Relaxed structures: amorphous Co53Fe27Zr14Si6

A learned potential made each cell by melting and quenching, and DFT then relaxed it at 0 K.

A cell of the glass, with its volume free (Co52Fe27Si6Zr14), relaxed in r2SCAN:
99
Lattice="10.8117 0 0 0 10.8117 0 0 0 10.8117" pbc="T T T"
Fe 8.746 0.614 0.282
Co 3.937 10.248 0.3
Fe 7.784 9.244 0.39
Co 3.288 3.889 0.466
Co 1.602 5.56 0.623
Co 6.703 6.958 0.59
Fe 10.468 9.524 0.599
Fe 6.206 0.135 0.76
Co 1.971 8.381 0.785
Co 4.609 2.014 1.03
Co 6.322 4.304 1.074
Zr 4.063 6.426 1.084
Co 0.982 2.979 1.163
Fe 1.955 10.786 1.33
Co 8.388 5.48 1.365
Co 10.582 7.052 1.41
Zr 9.12 2.94 1.799
Co 10.806 0.955 2.149
Co 8.403 7.776 2.144
Fe 6.617 1.925 2.171
Co 10.743 4.949 2.394
Zr 5.668 8.753 2.395
Co 2.808 2.214 2.631
Co 4.582 4.191 2.632
Si 2.242 4.544 2.629
Co 0.56 9.086 2.663
Co 4.174 0.23 2.791
Co 1.67 6.865 2.78
Co 3.029 8.878 2.808
Zr 8.676 10.46 2.856
Co 6.3 6.199 2.989
Si 6.986 4.014 3.423
Co 8.865 5.722 3.594
Co 0.602 2.83 3.679
Co 3.757 6.71 3.797
Si 10.273 7.516 3.757
Zr 1.578 0.064 4.04
Fe 5.103 2.373 4.062
Fe 6.055 10.776 4.22
Fe 7.611 1.788 4.342
Co 2.987 3.67 4.637
Fe 9.196 3.652 4.663
Zr 7.654 8.171 4.664
Fe 10.022 1.261 4.81
Fe 5.02 4.858 4.857
Zr 0.756 5.218 4.965
Co 1.432 8.069 5.043
Co 3.682 1.087 5.195
Fe 10.211 9.529 5.236
Co 7.355 5.501 5.273
Co 5.444 7.074 5.408
Zr 3.968 9.252 5.463
Co 1.678 2.086 5.84
Fe 8.066 10.707 5.772
Fe 6.644 3.338 5.878
Co 9.685 6.948 5.891
Co 3.248 6.127 6.13
Fe 5.771 0.914 6.543
Co 1.551 10.479 6.547
Fe 10.483 2.947 6.596
Fe 4.183 3.177 6.633
Co 8.341 1.983 6.745
Co 6.352 9.267 6.765
Fe 8.593 4.543 7.013
Co 1.906 4.036 7.111
Co 1.007 6.489 7.125
Co 8.717 8.922 7.124
Fe 7.205 6.867 7.15
Co 5.69 5.06 7.338
Si 0.249 8.675 7.31
Fe 10.131 0.296 7.397
Co 3.448 0.847 7.5
Co 2.56 8.203 7.492
Co 4.806 7.605 7.592
Fe 1.297 1.828 8.231
Co 6.571 2.833 8.222
Si 10.729 4.821 8.212
Fe 9.385 6.868 8.182
Co 4.562 9.848 8.362
Zr 7.337 0.042 8.78
Co 3.427 2.923 8.811
Zr 3.131 5.545 8.774
Co 7.336 8.101 9.079
Zr 9.459 2.541 9.199
Co 9.625 9.377 9.243
Zr 1.776 10.132 9.279
Fe 4.848 1.148 9.515
Zr 7.736 5.066 9.54
Fe 5.537 6.473 9.467
Zr 0.714 7.241 9.68
Co 1.246 3.679 9.776
Co 3.449 8.003 9.761
Co 5.179 3.969 9.852
Si 5.545 8.821 10.348
Fe 6.926 2.313 10.537
Co 0.255 1.111 10.595
Co 2.6 1.664 10.599
Fe 9.014 7.338 10.593
Co 10.206 4.919 10.726

A cell of the glass, with its volume free (Co54Fe27Si6Zr14), relaxed in r2SCAN:
101
Lattice="10.8887 0 0 0 10.8887 0 0 0 10.8887" pbc="T T T"
Fe 1.815 1.73 0.161
Fe 7.72 5.511 0.357
Co 5.634 7.07 0.499
Co 10.059 7.1 0.48
Co 6.752 9.527 0.455
Fe 8.363 0.714 0.58
Co 0.713 10.577 0.727
Fe 7.062 3.014 0.779
Co 9.316 9.411 0.77
Zr 4.357 2.719 1.08
Co 1.343 6.315 1.117
Fe 3.525 5.426 1.284
Zr 3.543 10.528 1.275
Co 10.711 2.007 1.443
Co 1.602 3.866 1.368
Co 3.615 7.774 1.427
Co 7.647 7.57 1.733
Zr 9.785 4.692 1.9
Co 6.159 0.783 2.026
Co 1.146 8.697 2.043
Fe 6.03 5.199 2.074
Si 5.611 8.759 2.305
Co 2.229 2.168 2.643
Fe 7.739 10.097 2.56
Fe 10.223 10.762 2.627
Co 8.581 1.776 2.68
Co 9.495 8.408 2.948
Co 6.175 3.036 3.017
Co 0.044 6.666 3.136
Co 1.669 0.128 3.194
Co 3.914 4.123 3.291
Fe 2.478 6.889 3.447
Fe 4.319 1.337 3.525
Co 8.228 6.2 3.528
Co 3.32 9.08 3.532
Fe 10.746 2.907 3.635
Fe 1.529 4.699 3.552
Co 4.83 7.227 3.915
Co 5.35 10.176 4.124
Fe 6.926 1.087 4.437
Co 6.102 5.289 4.418
Zr 0.691 8.891 4.592
Co 8.841 10.585 4.602
Co 10.12 5.019 4.66
Zr 7.349 8.502 4.692
Zr 8.024 3.609 4.75
Zr 0.001 0.825 5.238
Co 5.217 3.021 5.183
Zr 2.551 2.38 5.278
Fe 9.73 7.202 5.348
Fe 2.861 10.506 5.277
Co 1.141 6.175 5.461
Zr 3.626 5.301 5.638
Co 2.855 7.94 5.841
Fe 4.972 0.791 5.947
Co 7.971 6.056 6.14
Si 5.842 6.872 6.11
Si 10.807 3.384 6.172
Fe 4.86 9.201 6.437
Co 8.804 1.863 6.45
Fe 9.493 9.412 6.647
Fe 7.355 10.791 6.643
Co 5.907 4.613 6.902
Fe 6.61 2.384 7.095
Co 0.467 7.808 7.069
Co 1.118 10.162 7.059
Co 10.458 5.491 7.226
Co 1.809 4.045 7.388
Si 8.337 4.285 7.409
Fe 4.071 2.645 7.475
Fe 6.994 8.571 7.562
Co 3.357 10.861 7.564
Co 4.369 7.136 7.732
Co 2.088 6.252 7.794
Co 9.751 0.462 7.915
Co 9.065 7.389 7.96
Co 5.671 0.404 8.225
Zr 1.337 1.671 8.237
Fe 2.414 8.54 8.288
Co 9.936 3.077 8.42
Si 4.025 4.926 8.403
Zr 6.58 6.248 8.841
Fe 7.866 1.527 9.071
Co 7.848 10.052 9.24
Zr 10.521 9.298 9.295
Si 5.53 2.726 9.373
Co 7.435 3.854 9.389
Co 0.503 6.922 9.361
Co 9.279 5.517 9.49
Zr 4.786 9.02 9.577
Fe 3.812 1.067 9.652
Co 2.034 10.488 9.679
Co 3.145 3.406 9.764
Zr 0.8 4.483 9.878
Co 3.265 6.539 9.995
Co 10.321 1.028 10.106
Co 8.068 7.867 10.221
Co 6.003 0.687 10.586
Co 5.27 4.8 10.605
Fe 9.292 3.08 10.702
Fe 1.898 8.359 10.755

A cell of the glass, with its volume free (Co52Fe27Si6Zr14), relaxed in r2SCAN:
99
Lattice="10.8279 0 0 0 10.8279 0 0 0 10.8279" pbc="T T T"
Co 2.386 10.533 0.115
Fe 10.473 2.735 0.259
Fe 9.428 7.498 0.402
Fe 7.966 3.286 0.458
Co 9.993 5.075 0.647
Co 4.315 1.006 0.669
Co 8.557 1.087 0.908
Fe 1.504 4.241 1.017
Co 2.543 8.364 1.063
Zr 5.73 5.173 1.174
Co 3.719 3.455 1.432
Zr 6.517 10.274 1.478
Co 3.093 5.94 1.605
Fe 9.454 9.685 1.592
Fe 1.808 1.752 1.701
Co 6.001 2.275 1.695
Fe 7.407 7.385 2.045
Co 1.107 10.258 2.018
Fe 4.907 7.694 2.062
Co 8.07 4.713 2.339
Si 0.38 8.135 2.273
Co 10.255 1.061 2.397
Co 9.52 6.572 2.647
Co 0.987 5.952 2.746
Zr 3.662 10.194 2.751
Fe 8.053 2.264 2.929
Zr 10.494 3.652 2.992
Co 3.915 1.938 3.11
Co 2.259 3.677 3.444
Fe 2.538 7.625 3.367
Co 8.253 10.726 3.431
Fe 4.11 5.309 3.546
Co 6.125 3.588 3.604
Co 6.264 8.946 3.701
Co 1.315 1.182 3.886
Co 10.6 10.049 3.946
Si 5.78 0.809 3.954
Fe 8.702 8.37 4.115
Zr 6.774 6.075 4.359
Fe 4.495 7.47 4.753
Co 0.416 7.787 4.839
Fe 1.986 9.637 4.845
Co 9.64 1.333 4.877
Co 9.884 5.824 4.877
Fe 8.454 3.996 4.951
Co 3.457 0.775 5.175
Fe 7.325 1.965 5.259
Zr 1.816 5.507 5.348
Zr 4.413 3.34 5.46
Co 10.695 3.322 5.546
Fe 4.878 9.715 5.468
Fe 7.285 10.387 5.539
Si 1.911 2.581 5.629
Co 7.07 8.134 6.047
Co 9.581 9.695 6.011
Co 0.935 0.451 6.245
Co 2.768 7.882 6.297
Co 6.503 3.977 6.449
Co 4.808 5.892 6.539
Fe 9.483 7.472 6.572
Si 8.689 0.758 7.049
Fe 3.131 10.147 7.049
Co 8.545 3.047 7.108
Fe 10.271 4.909 7.175
Fe 0.791 8.997 7.188
Zr 5.852 1.134 7.42
Fe 3.054 1.69 7.471
Co 2.176 4.106 7.57
Zr 7.639 5.905 7.587
Co 0.857 6.709 7.649
Zr 5.036 8.313 7.893
Co 7.809 9.432 7.896
Zr 0.106 2.253 8.027
Co 4.463 3.76 8.127
Fe 3.09 6.249 8.193
Co 10.162 10.524 8.417
Si 1.573 0.008 8.725
Co 9.77 8.31 8.807
Fe 6.889 3.497 8.889
Co 4.002 0.118 9.139
Si 5.437 5.661 9.14
Co 2.516 8.652 9.052
Co 9.758 6.156 9.181
Co 8.629 1.557 9.282
Co 9.216 3.923 9.262
Co 0.751 4.45 9.408
Fe 6.236 10.251 9.494
Zr 2.481 2.332 9.993
Fe 3.376 4.849 10.204
Co 8.607 10.039 10.224
Co 5.067 3.123 10.313
Zr 6.872 7.803 10.283
Co 6.601 1.427 10.351
Co 4.093 7.091 10.449
Co 7.823 5.503 10.499
Zr 1.246 6.686 10.484
Co 0.049 0.576 10.635
Co 0.355 9.12 10.625
Co 4.452 9.321 10.825

A cell of the glass, with its volume free (Co54Fe27Si6Zr14), relaxed in r2SCAN:
101
Lattice="10.8754 0 0 0 10.8754 0 0 0 10.8754" pbc="T T T"
Co 8.364 0.869 0.104
Co 5.526 4.388 0.096
Fe 8.533 5.616 0.241
Co 3.185 8.378 0.15
Zr 3.91 10.863 0.273
Co 0.849 3.069 0.579
Co 10.484 10.205 0.63
Fe 6.106 1.899 0.653
Si 6.283 6.497 0.978
Fe 1.332 0.826 1.117
Co 7.862 3.422 1.265
Si 6.468 10.344 1.252
Zr 3.46 2.78 1.504
Fe 3.991 5.701 1.532
Co 1.682 9.269 1.634
Fe 1.616 4.936 1.723
Zr 10.29 7.33 1.743
Fe 9.875 1.735 1.899
Co 10.099 4.41 1.869
Co 7.359 8.219 2.126
Fe 8.775 10.219 2.132
Zr 4.52 8.578 2.445
Co 2.235 7.045 2.48
Co 5.088 0.826 2.63
Co 7.487 1.448 2.618
Fe 7.981 5.572 2.56
Si 2.844 0.208 2.838
Co 1.259 2.63 2.997
Zr 5.94 3.662 3.115
Fe 0.233 10.498 3.13
Co 5.684 6.333 3.268
Co 8.961 3.368 3.599
Fe 3.354 4.564 3.802
Fe 0.521 7.875 3.904
Zr 6.72 10.147 4.026
Co 3.6 2.141 4.087
Co 9.243 9.051 4.096
Co 2.46 9.047 4.213
Zr 0.589 4.911 4.263
Co 9.504 6.444 4.297
Fe 9.007 0.736 4.351
Si 7.393 7.45 4.352
Co 3.445 6.814 4.451
Co 0.094 1.701 4.663
Co 4.162 10.45 4.717
Fe 7.68 5.026 4.9
Co 1.963 0.529 4.967
Co 5.595 1.363 5.029
Fe 7.298 2.749 5.248
Fe 5.181 8.261 5.217
Co 5.412 5.613 5.493
Fe 0.438 9.802 5.519
Fe 1.973 3.02 5.654
Fe 4.708 3.457 5.9
Co 9.746 7.99 6.069
Co 7.593 0.632 6.209
Co 3.053 5.071 6.215
Zr 1.448 7.183 6.275
Fe 7.515 9.059 6.349
Co 3.637 1.27 6.387
Zr 9.592 2.96 6.44
Co 7.156 6.793 6.638
Fe 9.386 5.752 6.652
Co 5.325 10.208 6.816
Co 9.541 10.48 6.781
Co 2.762 9.691 6.934
Co 0.699 4.6 7.012
Co 7.13 4.27 7.169
Zr 4.411 7.237 7.42
Zr 0.987 0.908 7.562
Zr 6.02 1.865 7.752
Co 0.374 9.02 7.82
Co 2.926 3.106 7.906
Co 8.961 8.049 8.232
Co 4.801 4.56 8.287
Si 7.803 10.52 8.343
Co 3.683 0.619 8.527
Fe 2.348 5.556 8.513
Co 6.451 8.647 8.452
Co 8.861 1.752 8.638
Fe 10.858 6.56 8.558
Co 9.246 4.596 8.738
Fe 2.2 8.033 8.879
Fe 0.555 3.424 8.976
Co 4.209 9.316 8.981
Zr 6.898 6.163 9.138
Co 9.946 10.319 9.179
Fe 7.27 3.348 9.713
Co 6.142 0.092 9.808
Fe 4.556 2.579 9.797
Co 1.605 10.203 9.804
Si 2.243 1.856 9.924
Co 4.249 6.461 10.061
Co 10.756 1.311 10.17
Co 0.093 8.259 10.178
Co 2.864 4.303 10.358
Co 9.507 3.217 10.605
Fe 0.054 5.261 10.585
Zr 8.214 8.81 10.594
Co 5.573 8.476 10.777
Co 1.87 6.563 10.853
